Relaxed structures: P-3m1 La2O3(0001) on Pnma SnS(100)

4 cells of La2O3(0001) on 3 of SnS(100), with [11-20] along [010]; the film is strained by +1.0% and −2.3% in the plane and +1.1% along its normal. The learned potential PET-MAD placed the film on the substrate, for up to three pairs of terminations. DFT then relaxed up to 6 Å on each side of the interface, with the rest of the substrate held and the rest of the film rigid, and the same atoms of each slab alone.

The interface (24 La, 36 O, 24 S and 24 Sn atoms), relaxed in r2SCAN+rVV10:
108
Lattice="3.9622 0 0 0 13.2777 0 0 0 53.76" pbc="T T F"
Sn 2.967 3.968 7.361
Sn 2.967 8.394 7.361
Sn 2.967 12.82 7.361
S 0.986 2.235 7.725
S 0.986 6.661 7.725
S 0.986 11.087 7.725
S 2.965 0.009 9.926
S 2.965 4.435 9.926
S 2.965 8.861 9.926
Sn 0.98 1.739 10.274
Sn 0.98 6.165 10.274
Sn 0.98 10.591 10.274
Sn 2.972 2.769 12.972
Sn 2.972 7.195 12.972
Sn 2.972 11.621 12.972
S 0.991 0.069 13.319
S 0.991 4.495 13.319
S 0.991 8.921 13.319
S 2.972 2.282 15.563
S 2.972 6.708 15.563
S 2.972 11.134 15.563
Sn 0.991 0.557 15.909
Sn 0.991 4.983 15.909
Sn 0.991 9.408 15.909
Sn 2.972 3.869 18.554
Sn 2.972 8.295 18.554
Sn 2.972 12.721 18.554
S 0.991 2.144 18.9
S 0.991 6.57 18.9
S 0.991 10.995 18.9
S 2.972 4.356 21.144
S 2.972 8.782 21.144
S 2.972 13.208 21.144
Sn 0.991 1.656 21.491
Sn 0.991 6.082 21.491
Sn 0.991 10.508 21.491
Sn 2.974 7.332 23.978
Sn 2.976 2.704 24.169
S 0.994 9.029 24.329
Sn 2.978 11.466 24.416
S 0.995 4.431 24.456
S 0.996 13.268 24.697
S 2.975 6.719 26.545
S 2.978 2.353 26.795
Sn 0.994 5.046 26.944
Sn 0.996 0.64 27.142
S 2.979 11.007 27.055
Sn 0.999 9.213 27.242
O 1.007 9.486 29.546
O 1.009 2.788 29.828
O 2.99 6.174 29.863
O 2.989 12.848 30.028
La 2.99 3.878 30.287
La 2.988 10.598 30.35
La 1.009 7.209 30.436
La 1.008 0.62 30.571
O 1.009 5.097 31.927
O 2.99 8.481 31.855
O 1.008 11.582 31.906
O 2.99 1.864 31.982
La 1.01 2.95 33.403
La 2.99 6.219 33.41
La 1.008 9.566 33.422
La 2.99 12.857 33.426
O 1.009 0.647 34.04
O 2.99 4.016 34.118
O 1.009 7.304 34.063
O 2.99 10.638 34.116
O 1.009 2.934 35.874
O 2.99 6.254 35.874
O 1.009 9.573 35.874
O 2.99 12.892 35.874
La 1.01 0.683 36.543
La 2.992 4.002 36.543
La 1.01 7.322 36.543
La 2.992 10.641 36.543
O 2.99 1.815 38.057
O 1.008 5.134 38.057
O 2.99 8.454 38.057
O 1.008 11.773 38.057
La 1.011 2.945 39.569
La 2.992 6.264 39.569
La 1.011 9.583 39.569
La 2.992 12.903 39.569
O 1.012 0.693 40.241
O 2.993 4.013 40.241
O 1.012 7.332 40.241
O 2.993 10.652 40.241
O 1.011 2.953 42.005
O 2.992 6.273 42.005
O 1.011 9.592 42.005
O 2.992 12.911 42.005
La 1.008 0.706 42.689
La 2.99 4.025 42.689
La 1.008 7.344 42.689
La 2.99 10.664 42.689
O 2.995 1.853 44.201
O 1.014 5.173 44.201
O 2.995 8.492 44.201
O 1.014 11.812 44.201
La 1.011 3.034 45.749
La 2.992 6.353 45.749
La 1.011 9.673 45.749
La 2.992 12.992 45.749
O 1.013 0.79 46.395
O 2.994 4.11 46.395
O 1.013 7.429 46.395
O 2.994 10.749 46.395

The strained slab of P-3m1 La2O3(0001) alone (24 La and 36 O atoms), relaxed in r2SCAN+rVV10:
60
Lattice="3.9622 0 0 0 13.2777 0 0 0 30.24" pbc="T T F"
O 1.01 2.837 6.822
O 2.992 6.157 6.821
O 1.015 9.476 6.822
O 2.995 12.796 6.822
La 1.014 0.59 7.448
La 2.99 3.909 7.448
La 1.009 7.229 7.447
La 2.995 10.548 7.448
O 2.99 1.772 8.975
O 1.013 5.091 8.975
O 2.999 8.411 8.975
O 1.014 11.73 8.975
La 1.012 2.923 10.479
La 2.994 6.242 10.479
La 1.011 9.562 10.48
La 2.992 12.881 10.479
O 1.011 0.675 11.15
O 2.993 3.994 11.15
O 1.013 7.314 11.15
O 2.994 10.633 11.15
O 1.011 2.937 12.938
O 2.992 6.256 12.938
O 1.011 9.575 12.938
O 2.992 12.895 12.938
La 1.013 0.685 13.607
La 2.994 4.005 13.607
La 1.013 7.324 13.607
La 2.994 10.644 13.607
O 2.992 1.817 15.121
O 1.011 5.137 15.121
O 2.992 8.456 15.121
O 1.011 11.776 15.121
La 1.014 2.947 16.633
La 2.995 6.266 16.633
La 1.014 9.586 16.633
La 2.995 12.905 16.633
O 1.014 0.696 17.305
O 2.995 4.015 17.305
O 1.014 7.335 17.305
O 2.995 10.654 17.305
O 1.014 2.956 19.069
O 2.995 6.275 19.069
O 1.014 9.594 19.069
O 2.995 12.914 19.069
La 1.011 0.708 19.753
La 2.992 4.027 19.753
La 1.011 7.347 19.753
La 2.992 10.666 19.753
O 2.997 1.856 21.265
O 1.016 5.175 21.265
O 2.997 8.495 21.265
O 1.016 11.814 21.265
La 1.013 3.037 22.814
La 2.994 6.356 22.814
La 1.013 9.675 22.814
La 2.994 12.995 22.814
O 1.016 0.793 23.459
O 2.997 4.112 23.459
O 1.016 7.432 23.459
O 2.997 10.751 23.459
